Relaxed point defects in MgSeO3 (C2/c)

Each is one defect in a periodic cell, named by the atoms that it adds and removes. Nearby atoms may have rearranged, and its site needn't be the most stable one. Unless it was free, the lattice is the bulk crystal's, which may come from another functional.

One O vacancy (Mg16O47Se16, charge +2), loosely relaxed in r2SCAN:
79
Lattice="7.8243 5.0019 -0.0032 -7.8243 5.0019 0.0032 -5.2762 0 13.9935" pbc="T T T"
O -2.562 7.636 0.281
O -3.141 5.177 0.38
Mg 0.913 1.15 0.504
O -2.963 1.919 0.636
O 0.35 7.693 0.565
O 6.887 5.165 1.04
Mg -4.087 3.553 1.138
Mg 3.605 3.678 1.289
Se -2.53 6.339 1.469
O -5.926 4.702 1.664
Se -2.054 1.163 1.866
Se 0.998 8.204 2.023
O 2.44 7.286 2.11
O 0.885 2.126 2.314
O -3.936 6.86 2.295
O 2.107 4.404 2.424
O 4.599 5.039 2.423
Se 0.514 3.795 2.54
O -2.91 3.924 2.793
Mg -5.62 5.943 3.38
Mg 2.915 5.929 3.519
O 0.247 3.94 4.201
Se -3.251 3.797 4.431
O -4.846 4.406 4.48
O -3.609 2.122 4.674
O -7.348 5.121 4.669
O 1.276 6.899 4.693
O -5.128 7.239 4.86
Se -3.685 8.153 4.876
Se -0.66 1.276 5.194
O 3.228 4.655 5.228
Se -0.103 6.37 5.553
Mg -6.288 3.724 5.682
Mg 1.443 3.589 5.822
O -1.77 0.393 6.173
O -2.962 7.705 6.32
Mg -3.741 1.038 6.388
O 0.205 2.071 6.439
O 0.576 5.24 6.641
O -0.069 7.694 6.713
O -5.048 2.366 7.337
O -5.849 4.796 7.362
Mg -1.737 8.808 7.449
O -5.546 8.147 7.664
O 4.28 4.924 8.075
Mg -6.625 6.503 8.1
Mg 0.958 6.334 8.302
Se -5.137 3.695 8.454
O -8.529 5.247 8.835
Se -4.654 8.895 8.901
O -0.221 2.609 9.305
O -6.501 3.117 9.315
O -1.684 7.861 9.296
O 1.977 4.986 9.463
O -0.517 5.543 9.457
Se -2.098 6.201 9.543
Se -1.487 1.551 9.557
O -5.511 6.11 9.761
Mg -8.095 3.925 10.435
Mg 0.352 4.13 10.637
O -2.405 6.086 11.191
O -9.819 5.091 11.379
Se -5.783 6.209 11.424
O -7.383 5.584 11.486
O -1.418 3.021 11.58
O -6.174 7.868 11.677
O -7.691 2.664 11.853
Se -6.24 1.76 11.962
Se -3.236 8.921 12.01
O 0.653 5.274 12.333
Se -2.791 3.579 12.53
Mg -8.807 6.308 12.768
Mg -1.188 6.436 12.828
O -12.139 4.896 12.853
O -2.276 8.206 13.194
O -5.575 2.329 13.383
Mg -6.237 8.815 13.539
O -2.061 4.721 13.55
O -2.718 2.273 13.66

One Mg vacancy (Mg15O48Se16, charge -2), loosely relaxed in r2SCAN:
79
Lattice="7.8243 5.0019 -0.0032 -7.8243 5.0019 0.0032 -5.2762 0 13.9935" pbc="T T T"
Mg 1.003 1.201 0.41
O -3.001 5.266 0.447
O -2.483 7.884 0.526
O 0.407 7.687 0.628
O -2.838 2.01 0.661
Mg -3.989 3.661 1.1
O 6.955 5.217 1.074
Mg 3.614 3.717 1.269
Se -2.476 6.453 1.485
O -5.864 4.754 1.673
Se -1.987 1.21 1.892
Se 1.079 8.253 2.05
O 2.54 7.364 2.178
O 0.896 2.156 2.352
O -3.921 6.895 2.365
O 2.159 4.443 2.519
O 4.615 5.132 2.451
Se 0.569 3.825 2.582
O -2.826 3.891 2.85
Mg -5.526 5.983 3.357
Mg 2.99 5.981 3.584
O 0.256 3.967 4.24
Se -3.171 3.816 4.481
O -4.76 4.452 4.522
O -7.24 5.066 4.568
O 1.313 6.871 4.653
O -3.562 2.159 4.762
O -5.121 7.323 4.82
Se -3.675 8.247 4.845
Se -0.591 1.191 5.106
O 3.264 4.725 5.318
Se -0.081 6.364 5.51
Mg -6.224 3.692 5.687
Mg 1.457 3.559 5.883
O -9.547 5.206 5.92
O -2.91 7.65 6.214
O 0.272 1.952 6.359
Mg -3.557 1.164 6.571
O 0.542 5.235 6.639
O -0.074 7.717 6.594
O -5.194 2.32 7.272
O -5.828 4.78 7.356
Mg -1.716 8.809 7.398
O -5.561 8.023 7.665
O -2.391 2.294 7.786
O 4.281 4.738 7.993
Mg -6.738 6.42 8.194
Mg 0.957 6.258 8.346
Se -5.179 3.625 8.441
O -8.569 5.236 8.635
Se -4.646 8.788 8.892
O -1.62 7.697 9.076
Se -1.631 1.689 9.169
O -0.204 2.64 9.209
O -6.558 3.074 9.279
O 2.036 4.934 9.422
O -0.483 5.457 9.514
Se -2.07 6.106 9.539
O -5.509 6.087 9.799
Mg -8.376 3.974 10.394
Mg 0.163 3.932 10.73
O -10.217 4.554 11.12
O -2.359 6.235 11.18
O -7.533 5.48 11.33
Se -5.998 6.094 11.448
O -1.608 3.326 11.56
O -6.327 7.781 11.741
O -7.705 2.641 11.756
Se -6.269 1.719 11.882
Se -3.37 8.65 12.138
O 0.637 5.26 12.334
Se -2.833 3.733 12.636
O -12.188 4.826 12.928
Mg -1.153 6.492 12.861
O -5.573 2.309 13.283
O -2.248 8.144 13.333
Mg -6.211 8.825 13.542
O -2.06 4.905 13.649
O -2.82 2.556 13.902

One Mg vacancy (Mg15O48Se16, charge -1, atomic moments summing to 0.9 μB), loosely relaxed in r2SCAN:
79
Lattice="7.8243 5.0019 -0.0032 -7.8243 5.0019 0.0032 -5.2762 0 13.9935" pbc="T T T"
O -3.037 5.232 0.413
Mg 0.988 1.219 0.457
O -2.515 7.869 0.492
O 0.412 7.706 0.594
O -2.841 2.01 0.66
O 6.949 5.215 1.059
Mg -3.988 3.638 1.167
Mg 3.597 3.729 1.284
Se -2.526 6.436 1.443
O -5.875 4.746 1.666
Se -1.99 1.206 1.895
Se 1.063 8.245 2.042
O 2.52 7.351 2.165
O 0.891 2.16 2.349
O -3.949 6.881 2.33
O 4.613 5.128 2.44
O 2.149 4.446 2.52
Se 0.557 3.83 2.587
O -2.822 3.903 2.858
Mg -5.557 5.972 3.38
Mg 2.973 5.981 3.597
O 0.248 3.962 4.242
Se -3.175 3.816 4.492
O -4.769 4.44 4.516
O -7.244 5.071 4.564
O 1.302 6.87 4.654
O -3.559 2.156 4.756
O -5.124 7.321 4.82
Se -3.677 8.242 4.856
Se -0.597 1.194 5.109
O 3.264 4.721 5.321
Se -0.091 6.36 5.515
Mg -6.236 3.69 5.685
Mg 1.449 3.561 5.88
O -9.55 5.208 5.927
O -2.92 7.651 6.23
O 0.268 1.952 6.363
Mg -3.561 1.157 6.565
O 0.535 5.231 6.641
O -0.078 7.712 6.603
O -5.193 2.305 7.28
O -5.817 4.771 7.358
Mg -1.715 8.806 7.39
O -5.559 8.022 7.666
O -2.381 2.29 7.792
O 4.281 4.747 8.014
Mg -6.721 6.414 8.171
Mg 0.95 6.254 8.339
Se -5.171 3.612 8.437
O -8.552 5.235 8.633
Se -4.655 8.793 8.89
O -1.634 7.725 9.098
Se -1.613 1.684 9.163
O -0.184 2.63 9.215
O -6.555 3.07 9.282
O 2.016 4.926 9.433
O -0.502 5.481 9.54
Se -2.084 6.136 9.562
O -5.513 6.062 9.808
Mg -8.29 3.956 10.34
Mg 0.187 3.943 10.71
O -10.175 4.585 11.1
O -2.38 6.297 11.21
O -7.552 5.492 11.356
Se -6.002 6.091 11.444
O -1.587 3.325 11.558
O -6.277 7.787 11.736
O -7.694 2.656 11.77
Se -6.261 1.724 11.864
Se -3.301 8.719 12.168
O 0.65 5.261 12.322
Se -2.814 3.722 12.633
O -12.169 4.842 12.904
Mg -1.124 6.471 12.862
O -5.554 2.29 13.268
O -2.227 8.155 13.341
Mg -6.235 8.821 13.549
O -2.052 4.897 13.645
O -2.803 2.535 13.89

One Se vacancy (Mg16O48Se15, charge -4), loosely relaxed in r2SCAN:
79
Lattice="7.8243 5.0019 -0.0032 -7.8243 5.0019 0.0032 -5.2762 0 13.9935" pbc="T T T"
O -2.329 7.422 0.02
Mg 1.018 1.2 0.379
O -3.094 5.074 0.363
O -0.794 0.39 0.823
O -2.951 1.87 0.799
O 0.266 7.816 0.931
Mg -4.055 3.518 1.286
Se -2.404 6.306 1.347
Mg 3.438 3.759 1.614
O -5.807 4.82 1.585
O 1.438 2.649 1.821
Se -1.861 1.089 1.963
O -3.753 6.934 2.154
O 5.001 4.744 2.332
Se 1.035 8.506 2.29
O 2.444 7.487 2.397
Se 0.623 4.043 2.513
O 2.125 4.865 2.643
O -2.892 4.011 2.913
Mg -5.776 6.155 3.346
O -7.686 5.635 3.405
Mg 2.597 6.281 4.004
O 0.241 3.716 4.094
O -4.996 4.603 4.368
Se -3.437 4.025 4.533
O 0.767 6.748 4.632
O -4.986 7.549 4.554
O -3.72 2.326 4.844
Se -3.541 8.488 4.967
Mg -8.317 5.787 5.163
O 3.165 4.83 5.449
Se -0.369 6.174 5.734
Mg 1.461 3.373 5.819
O -9.861 4.95 5.899
O -7.285 6.787 6.321
O -3.083 7.597 6.334
Mg -3.493 1.134 6.581
O 0.526 5.021 6.648
O -0.327 7.333 7.014
Mg -1.785 8.748 7.43
O -5.135 2.039 7.532
O -5.535 4.654 7.484
O -2.209 2.284 7.697
O -5.431 8.021 7.738
Mg -6.562 6.327 7.998
O 4.325 4.798 8.235
Mg 0.95 6.208 8.268
Se -5.094 3.443 8.527
O -8.502 5.153 8.67
Se -4.639 8.796 8.999
Se -1.497 1.668 9.079
O -0.024 2.539 9.206
O -6.584 3.035 9.353
O -1.79 7.765 9.418
O 1.941 4.882 9.509
O -0.51 5.477 9.526
Se -2.094 6.097 9.659
O -5.354 6.018 9.836
Mg -8.163 3.951 10.359
Mg 0.378 3.963 10.593
O -2.333 5.947 11.332
O -7.317 5.49 11.47
Se -5.733 6.142 11.457
O -1.229 3.097 11.628
O -9.764 4.794 11.583
O -6.086 7.811 11.696
Se -6.286 1.715 11.818
O -7.746 2.619 11.844
Se -3.154 8.71 12.136
O 0.675 5.225 12.311
Se -2.625 3.522 12.519
Mg -8.746 6.194 12.685
O -12.109 4.741 12.885
Mg -1.109 6.343 13.004
O -5.448 2.372 13.114
O -2.631 2.064 13.416
O -2.339 7.948 13.419
Mg -6.118 8.809 13.579
O -2.023 4.584 13.732

One Se vacancy (Mg16O48Se15, charge -3, atomic moments summing to 0.9 μB), loosely relaxed in r2SCAN:
79
Lattice="7.8243 5.0019 -0.0032 -7.8243 5.0019 0.0032 -5.2762 0 13.9935" pbc="T T T"
O -2.36 7.463 0.066
O -3.11 5.1 0.342
Mg 1.004 1.232 0.361
O -2.996 1.861 0.766
O -0.795 0.389 0.908
O 0.208 7.884 1.067
Mg -4.067 3.539 1.244
Se -2.408 6.302 1.348
Mg 3.368 3.697 1.535
O -5.772 4.851 1.567
Se -1.993 1.069 1.918
O 1.396 2.563 1.901
O -3.765 6.907 2.182
O 4.897 4.72 2.272
Se 1.069 8.614 2.336
Se 0.599 4.005 2.514
O 2.429 7.557 2.47
O 2.094 4.849 2.607
O -2.755 3.876 2.786
Mg -5.46 6.135 3.337
O -7.291 5.272 3.63
Mg 2.592 6.249 4.009
O 0.213 3.695 4.095
Se -3.168 3.891 4.448
O -4.634 4.673 4.398
O 0.762 6.787 4.602
O -4.999 7.561 4.593
O -3.637 2.239 4.765
Se -3.542 8.467 4.999
Mg -8.197 5.553 5.297
O 3.174 4.829 5.446
Se -0.373 6.22 5.721
Mg 1.445 3.414 5.811
O -9.844 4.9 5.902
O -7.312 6.814 6.294
O -3.108 7.59 6.379
Mg -3.473 1.132 6.56
O 0.514 5.057 6.622
O -0.321 7.375 6.999
O -5.695 4.662 7.424
O -5.145 2.064 7.486
Mg -1.816 8.736 7.478
O -2.203 2.284 7.662
O -5.479 8.066 7.722
Mg -6.582 6.373 8.01
O 4.307 4.815 8.227
Mg 0.954 6.223 8.263
Se -5.14 3.486 8.456
O -8.525 5.172 8.675
Se -4.659 8.812 8.985
Se -1.523 1.69 9.065
O -0.049 2.563 9.198
O -6.572 3.031 9.36
O -1.8 7.781 9.422
O 1.935 4.901 9.52
O -0.514 5.498 9.525
Se -2.102 6.108 9.632
O -5.392 6.06 9.808
Mg -8.162 3.962 10.353
Mg 0.366 3.978 10.593
O -2.372 5.943 11.3
Se -5.746 6.15 11.437
O -7.332 5.503 11.468
O -1.243 3.108 11.637
O -9.796 4.821 11.606
O -6.107 7.815 11.718
Se -6.309 1.727 11.834
O -7.77 2.629 11.848
Se -3.184 8.732 12.132
O 0.651 5.24 12.344
Se -2.661 3.541 12.485
Mg -8.762 6.231 12.672
O -12.139 4.74 12.925
Mg -1.167 6.345 12.943
O -5.496 2.377 13.154
O -2.384 7.943 13.417
O -2.645 2.118 13.452
Mg -6.139 8.828 13.591
O -2.093 4.621 13.698

One interstitial O atom (Mg16O49Se16, charge -2), loosely relaxed in r2SCAN:
81
Lattice="7.8243 5.0019 -0.0032 -7.8243 5.0019 0.0032 -5.2762 0 13.9935" pbc="T T T"
O -2.486 7.652 0.315
Mg 0.964 1.206 0.394
O 0.787 4.279 0.363
O -3.174 5.204 0.352
O -2.85 2.005 0.67
O 0.309 7.708 0.705
O 6.948 5.236 1.008
Mg -4.081 3.565 1.164
Mg 3.733 3.716 1.363
Se -2.48 6.318 1.443
O -5.895 4.736 1.674
Se -1.948 1.23 1.894
Se 0.675 3.984 1.992
O 0.93 2.236 2.14
Se 1.032 8.254 2.112
O 2.464 7.31 2.174
O -3.834 6.878 2.334
O 2.27 4.394 2.535
O 4.732 5.1 2.465
O -2.958 3.971 2.827
Mg -5.665 6.028 3.365
Mg 2.861 5.96 3.66
Se -3.329 3.859 4.471
O -4.948 4.399 4.486
O 0.214 4.417 4.545
O -7.342 5.144 4.505
O -3.595 2.174 4.718
O 1.267 6.824 4.68
O -5.127 7.333 4.815
Se -3.663 8.242 4.919
Se -0.649 1.266 5.133
O 3.288 4.73 5.343
Se -0.054 5.92 5.403
Mg -6.49 3.618 5.728
Mg 1.466 3.591 5.918
O -9.569 5.248 5.95
O -2.979 7.692 6.333
O 0.299 1.961 6.362
Mg -3.582 1.183 6.557
O 0.661 5.205 6.806
O -0.051 7.752 6.847
O -5.132 2.358 7.348
O -5.778 4.831 7.327
Mg -1.614 8.775 7.408
O -2.31 2.348 7.673
O -5.511 8.031 7.69
O 4.267 4.848 8.074
Mg -6.703 6.448 8.148
Mg 0.836 6.524 8.214
Se -5.115 3.706 8.423
O -8.532 5.299 8.679
Se -4.689 8.885 8.914
Se -1.621 1.769 9.085
O -0.173 2.688 9.188
O -6.467 3.221 9.372
O 1.925 4.988 9.407
O -1.758 7.894 9.353
O -0.526 5.619 9.506
Se -2.115 6.229 9.603
O -5.507 6.093 9.805
Mg -8.194 4.063 10.379
Mg 0.257 4.052 10.588
O -2.4 6.099 11.264
O -7.406 5.579 11.52
Se -5.811 6.192 11.456
O -9.857 4.916 11.565
O -1.414 3.122 11.658
O -6.193 7.856 11.703
Se -6.294 1.711 11.75
O -7.726 2.669 11.767
Se -3.202 8.785 12.109
O 0.633 5.254 12.263
Se -2.734 3.678 12.663
Mg -8.881 6.335 12.681
O -12.143 4.775 12.929
Mg -1.121 6.444 12.87
O -5.508 2.228 13.111
O -2.32 8.036 13.357
Mg -6.179 8.847 13.524
O -2.637 2.269 13.686
O -1.845 4.745 13.661

One interstitial O atom (Mg16O49Se16, charge -1, atomic moments summing to 0.8 μB), loosely relaxed in r2SCAN:
81
Lattice="7.8243 5.0019 -0.0032 -7.8243 5.0019 0.0032 -5.2762 0 13.9935" pbc="T T T"
O -3.184 5.207 0.344
O -2.503 7.66 0.312
Mg 0.956 1.184 0.395
O 0.674 4.302 0.464
O -2.863 1.989 0.651
O 0.314 7.697 0.682
O 6.933 5.211 1.015
Mg -4.078 3.56 1.142
Mg 3.715 3.712 1.365
Se -2.476 6.318 1.428
O -5.891 4.719 1.663
Se -1.955 1.231 1.874
O 0.95 2.196 2.149
Se 0.651 3.938 2.07
Se 1.033 8.239 2.088
O 2.47 7.303 2.165
O -3.825 6.871 2.339
O 4.703 5.121 2.468
O 2.254 4.372 2.585
O -2.923 3.944 2.8
Mg -5.619 6.024 3.332
Mg 2.954 5.968 3.604
Se -3.256 3.865 4.448
O -4.864 4.449 4.482
O -7.304 5.132 4.527
O -0.002 4.643 4.619
O -3.57 2.19 4.723
O 1.352 6.897 4.721
O -5.158 7.358 4.804
Se -3.684 8.254 4.885
Se -0.639 1.247 5.108
O 3.276 4.744 5.331
Se 0.085 6.095 5.56
Mg -6.354 3.709 5.684
Mg 1.466 3.6 5.919
O -9.551 5.235 5.942
O 0.269 2.006 6.334
O -2.962 7.685 6.283
Mg -3.585 1.195 6.549
O 0.82 5.254 6.849
O -0.045 7.692 6.78
O -5.15 2.391 7.347
O -5.841 4.839 7.324
Mg -1.689 8.801 7.42
O -2.335 2.344 7.681
O -5.521 8.023 7.682
O 4.266 4.824 8.051
Mg -6.741 6.466 8.144
Se -5.144 3.74 8.428
Mg 0.972 6.427 8.378
O -8.549 5.286 8.661
Se -4.663 8.838 8.906
Se -1.641 1.757 9.087
O -0.197 2.683 9.185
O -6.508 3.22 9.338
O -1.724 7.856 9.295
O 1.979 4.945 9.456
O -0.499 5.582 9.503
Se -2.092 6.194 9.579
O -5.531 6.074 9.784
Mg -8.225 4.056 10.393
Mg 0.257 4.018 10.616
O -2.394 6.089 11.231
Se -5.825 6.171 11.444
O -9.876 4.903 11.545
O -7.424 5.574 11.507
O -1.428 3.114 11.654
O -6.192 7.836 11.696
Se -6.305 1.704 11.78
O -7.74 2.657 11.764
Se -3.224 8.776 12.103
O 0.62 5.241 12.271
Se -2.748 3.664 12.647
Mg -8.901 6.315 12.676
O -12.158 4.774 12.919
Mg -1.143 6.432 12.863
O -5.532 2.226 13.144
O -2.333 8.029 13.343
Mg -6.187 8.833 13.519
O -2.661 2.269 13.683
O -1.9 4.744 13.662

One interstitial Mg atom (Mg17O48Se16, charge +2), loosely relaxed in r2SCAN:
81
Lattice="7.8243 5.0019 -0.0032 -7.8243 5.0019 0.0032 -5.2762 0 13.9935" pbc="T T T"
O -3.016 5.122 0.418
O -2.524 7.634 0.361
Mg 0.977 1.192 0.471
O -2.771 2.195 0.579
O 0.307 7.674 0.664
O 6.919 5.282 0.968
Mg -4.202 3.595 1.293
Mg 3.606 3.688 1.323
Se -2.487 6.365 1.553
O -5.945 4.703 1.713
Se -1.978 1.256 1.862
Se 0.969 8.209 2.109
O 2.406 7.278 2.2
O 0.923 2.161 2.276
O 4.599 5.198 2.279
O -3.934 6.818 2.292
O 2.183 4.413 2.53
Se 0.582 3.825 2.587
O -2.904 3.956 2.827
Mg -5.648 5.929 3.467
Mg 2.896 5.97 3.671
O 0.244 3.91 4.222
Se -3.216 3.806 4.49
O -4.817 4.391 4.534
O -7.287 5.048 4.553
O -3.555 2.134 4.705
O 1.229 6.869 4.705
O -5.109 7.299 4.827
Se -3.665 8.218 4.924
Se -0.635 1.168 5.131
O 3.261 4.703 5.337
Se -0.14 6.33 5.597
Mg -6.297 3.684 5.72
Mg 1.44 3.532 5.884
O -9.556 5.161 5.96
O -2.955 7.656 6.329
O 0.274 1.917 6.353
Mg -3.567 1.133 6.544
O 0.534 5.181 6.662
O -0.094 7.647 6.741
O -5.186 2.28 7.328
O -5.834 4.747 7.401
Mg -1.72 8.804 7.466
O -2.327 2.298 7.665
O -5.563 8.015 7.688
O 4.265 4.785 8.084
Mg -6.747 6.412 8.142
Mg 1.001 6.261 8.307
Se -5.138 3.602 8.45
O -8.546 5.26 8.705
Se -4.656 8.774 8.902
Se -1.653 1.747 9.086
O -0.194 2.646 9.198
O -1.71 7.843 9.333
O -6.499 3.062 9.371
O 1.985 4.884 9.492
O -0.455 5.587 9.559
Se -2.057 6.177 9.579
O -5.64 5.975 9.873
Mg -8.145 4.025 10.309
Mg 0.325 3.986 10.558
O -2.403 6.061 11.232
Se -5.64 6.186 11.522
O -9.701 4.99 11.611
O -1.277 3.123 11.721
Se -6.251 1.644 11.805
O -7.702 2.641 11.806
O -6.255 7.769 11.77
O -7.085 5.277 11.974
Se -3.131 8.914 12.094
O 0.674 5.259 12.321
Se -2.693 3.626 12.537
Mg -8.739 6.384 12.755
O -12.115 4.891 12.9
Mg -1.254 6.417 12.864
O -5.593 2.444 13.201
Mg -7.182 3.734 13.41
O -2.264 8.14 13.354
Mg -6.174 8.814 13.549
O -2.076 4.772 13.65
O -2.682 2.31 13.685

One interstitial Mg atom (Mg17O48Se16, charge +1, atomic moments summing to 0.7 μB), loosely relaxed in r2SCAN:
81
Lattice="7.8243 5.0019 -0.0032 -7.8243 5.0019 0.0032 -5.2762 0 13.9935" pbc="T T T"
O -2.53 7.647 0.338
Mg 0.941 1.292 0.445
O -3.021 5.134 0.412
O -2.763 2.196 0.594
O 0.267 7.712 0.663
O 6.92 5.315 0.95
Mg -4.205 3.58 1.259
Mg 3.588 3.694 1.281
Se -2.482 6.384 1.528
O -5.941 4.72 1.709
Se -1.984 1.262 1.862
Se 0.955 8.239 2.097
O 2.386 7.29 2.193
O 0.924 2.157 2.318
O 4.593 5.189 2.272
O -3.917 6.837 2.294
O 2.181 4.41 2.528
Se 0.578 3.822 2.599
O -2.911 3.942 2.822
Mg -5.634 5.929 3.455
Mg 2.903 5.969 3.646
O 0.26 3.92 4.243
Se -3.208 3.8 4.483
O -4.804 4.396 4.541
O -7.27 5.043 4.57
O -3.556 2.129 4.707
O 1.246 6.865 4.7
O -5.09 7.295 4.826
Se -3.648 8.219 4.92
Se -0.623 1.161 5.14
O 3.274 4.701 5.331
Se -0.119 6.32 5.591
Mg -6.273 3.67 5.73
Mg 1.457 3.523 5.892
O -9.546 5.156 5.969
O -2.939 7.658 6.327
O 0.283 1.913 6.363
Mg -3.57 1.134 6.556
O 0.563 5.182 6.661
O -0.09 7.644 6.725
O -5.185 2.287 7.316
O -5.812 4.753 7.392
Mg -1.707 8.804 7.488
O -2.317 2.28 7.676
O -5.548 7.991 7.682
O 4.26 4.777 8.079
Mg -6.737 6.397 8.16
Mg 0.975 6.265 8.331
Se -5.155 3.597 8.463
O -8.533 5.239 8.723
Se -4.67 8.776 8.906
Se -1.639 1.725 9.099
O -0.184 2.627 9.21
O -6.541 3.069 9.325
O -1.693 7.843 9.331
O 1.963 4.877 9.457
O -0.537 5.529 9.451
Se -2.106 6.184 9.545
O -5.614 5.948 9.858
Mg -8.114 3.975 10.377
Mg 0.276 4.013 10.567
O -2.418 6.068 11.2
Se -5.655 6.168 11.511
O -9.713 4.94 11.626
O -1.361 3.076 11.675
O -6.222 7.765 11.732
O -7.635 2.631 11.915
O -7.14 5.312 11.921
Se -6.152 1.594 12.016
Se -3.144 8.873 12.127
O 0.485 5.137 12.244
Se -2.751 3.601 12.539
Mg -8.784 6.38 12.733
Mg -1.185 6.357 12.808
O -12.097 4.867 12.951
O -5.399 2.844 13.33
Mg -7.106 3.789 13.423
O -2.281 8.069 13.362
Mg -6.221 8.862 13.492
O -2.135 4.773 13.628
O -2.657 2.297 13.71

One interstitial Se atom (Mg16O48Se17, charge +4), loosely relaxed in r2SCAN:
81
Lattice="7.8243 5.0019 -0.0032 -7.8243 5.0019 0.0032 -5.2762 0 13.9935" pbc="T T T"
O -2.521 7.631 0.303
Mg 1.069 1.27 0.395
O -3.248 5.177 0.37
O 0.212 7.442 0.508
Se 1.631 6.587 0.574
O -2.771 1.872 0.724
Mg -4.056 3.566 1.232
Mg 3.578 3.622 1.283
O 7.051 5.024 1.296
Se -2.531 6.31 1.44
O -6.004 4.774 1.751
O 2.441 7.149 1.957
Se -2.091 1.154 2.074
O 0.976 2.188 2.221
O 2.01 4.534 2.311
O -3.897 6.874 2.307
O 4.587 4.994 2.468
Se 0.446 9.088 2.517
Se 0.461 3.79 2.55
O -2.933 3.879 2.839
Mg -5.509 6.086 3.394
Mg 2.796 5.922 3.634
O -7.364 4.98 3.945
O 0.309 3.868 4.217
Se -3.309 3.817 4.482
O -4.899 4.426 4.461
O 1.194 6.916 4.595
O -3.686 2.138 4.695
O -5.04 7.288 4.852
Se -3.601 8.21 4.917
O 3.254 4.693 5.265
Se -0.144 6.343 5.531
Se -1.084 1.725 5.729
Mg -6.308 3.684 5.694
Mg 1.538 3.569 5.851
O -9.509 5.176 5.914
O -7.357 6.803 6.338
O -2.93 7.705 6.35
Mg -3.808 1.093 6.505
O 0.57 5.216 6.595
O -0.09 7.682 6.653
O -5.201 2.296 7.312
O -2.068 2.29 7.26
O -5.775 4.759 7.337
Mg -1.706 8.805 7.47
O -5.471 8.111 7.67
O 4.312 4.907 8.075
Mg -6.485 6.445 8.147
Mg 0.938 6.309 8.285
Se -5.157 3.618 8.445
O -8.529 5.304 8.651
Se -1.497 1.795 8.945
Se -4.621 8.9 8.911
O -0.091 2.695 9.068
O -6.553 3.12 9.298
O -1.701 7.872 9.312
O 1.991 4.984 9.444
O -0.514 5.566 9.483
Se -2.091 6.212 9.59
O -5.434 6.022 9.8
Mg -8.141 3.976 10.384
Mg 0.373 4.073 10.548
O -2.334 6.142 11.266
O -7.45 5.597 11.422
Se -5.832 6.153 11.424
O -1.309 3.082 11.577
O -6.148 7.839 11.641
O -9.836 4.732 11.721
Se -6.193 1.804 11.908
O -7.647 2.714 11.872
Se -3.319 8.762 12.075
O 0.745 5.288 12.308
Se -2.642 3.658 12.474
Mg -8.834 6.294 12.69
Mg -0.984 6.36 12.794
O -12.146 4.725 13.013
O -5.526 2.289 13.359
O -2.51 7.763 13.512
Mg -6.246 8.784 13.46
O -2.644 2.326 13.608
O -1.887 4.737 13.588

One interstitial Se atom (Mg16O48Se17, charge +3, atomic moments summing to 0.8 μB), loosely relaxed in r2SCAN:
81
Lattice="7.8243 5.0019 -0.0032 -7.8243 5.0019 0.0032 -5.2762 0 13.9935" pbc="T T T"
O -2.578 7.616 0.255
O -3.322 5.184 0.363
Mg 0.895 1.232 0.456
O -2.94 1.987 0.638
Se 1.54 6.639 0.6
O 0.148 7.532 0.642
O 6.843 5.219 0.967
Mg -4.103 3.573 1.241
Mg 3.564 3.644 1.272
Se -2.558 6.309 1.407
Se -2.092 1.174 1.866
O -6.054 4.779 1.889
O 2.416 7.134 1.961
O 0.941 2.161 2.293
O -3.891 6.898 2.308
O 2.004 4.502 2.354
O 4.56 5.038 2.38
Se 0.456 3.775 2.601
O -2.909 3.929 2.806
Se -7.312 4.017 2.825
Mg -5.441 6.077 3.431
Mg 2.925 5.894 3.592
O 0.312 3.85 4.274
O -7.183 5.002 4.256
Se -3.173 3.802 4.467
O -4.745 4.445 4.549
O -3.568 2.124 4.66
O 1.336 6.875 4.678
O -4.994 7.315 4.85
Se -3.541 8.211 4.923
O 3.332 4.697 5.277
Se -0.864 1.46 5.473
Se -0.042 6.325 5.559
Mg -6.184 3.689 5.743
Mg 1.582 3.556 5.869
O -9.429 5.031 5.882
O -7.282 6.727 6.315
O -2.887 7.663 6.353
Mg -3.709 1.134 6.49
O 0.629 5.189 6.639
O -0.014 7.659 6.689
O -2.023 2.222 7.168
O -5.129 2.303 7.357
O -5.698 4.771 7.391
Mg -1.665 8.773 7.475
O -5.453 8.066 7.675
O 4.323 4.881 8.042
Mg -6.514 6.424 8.182
Mg 0.97 6.315 8.303
Se -5.114 3.619 8.498
O -8.508 5.3 8.624
Se -1.519 1.815 8.812
Se -4.604 8.886 8.897
O -0.106 2.715 9.017
O -6.541 3.132 9.307
O -1.703 7.875 9.299
O 2.001 4.964 9.432
O -0.519 5.576 9.47
Se -2.099 6.216 9.569
O -5.461 6.023 9.848
Mg -8.178 4.017 10.366
Mg 0.328 4.057 10.532
O -2.374 6.155 11.236
O -7.5 5.615 11.442
Se -5.883 6.167 11.466
O -1.394 3.071 11.581
O -9.893 4.74 11.716
O -6.191 7.854 11.665
O -7.707 2.729 11.824
Se -6.252 1.818 11.859
Se -3.392 8.783 12.064
O 0.672 5.306 12.243
Se -2.728 3.64 12.49
Mg -8.915 6.303 12.691
Mg -1.047 6.383 12.782
O -12.208 4.746 13.01
O -5.546 2.35 13.277
O -2.621 7.786 13.496
Mg -6.324 8.838 13.481
O -2.733 2.323 13.639
O -1.975 4.749 13.574
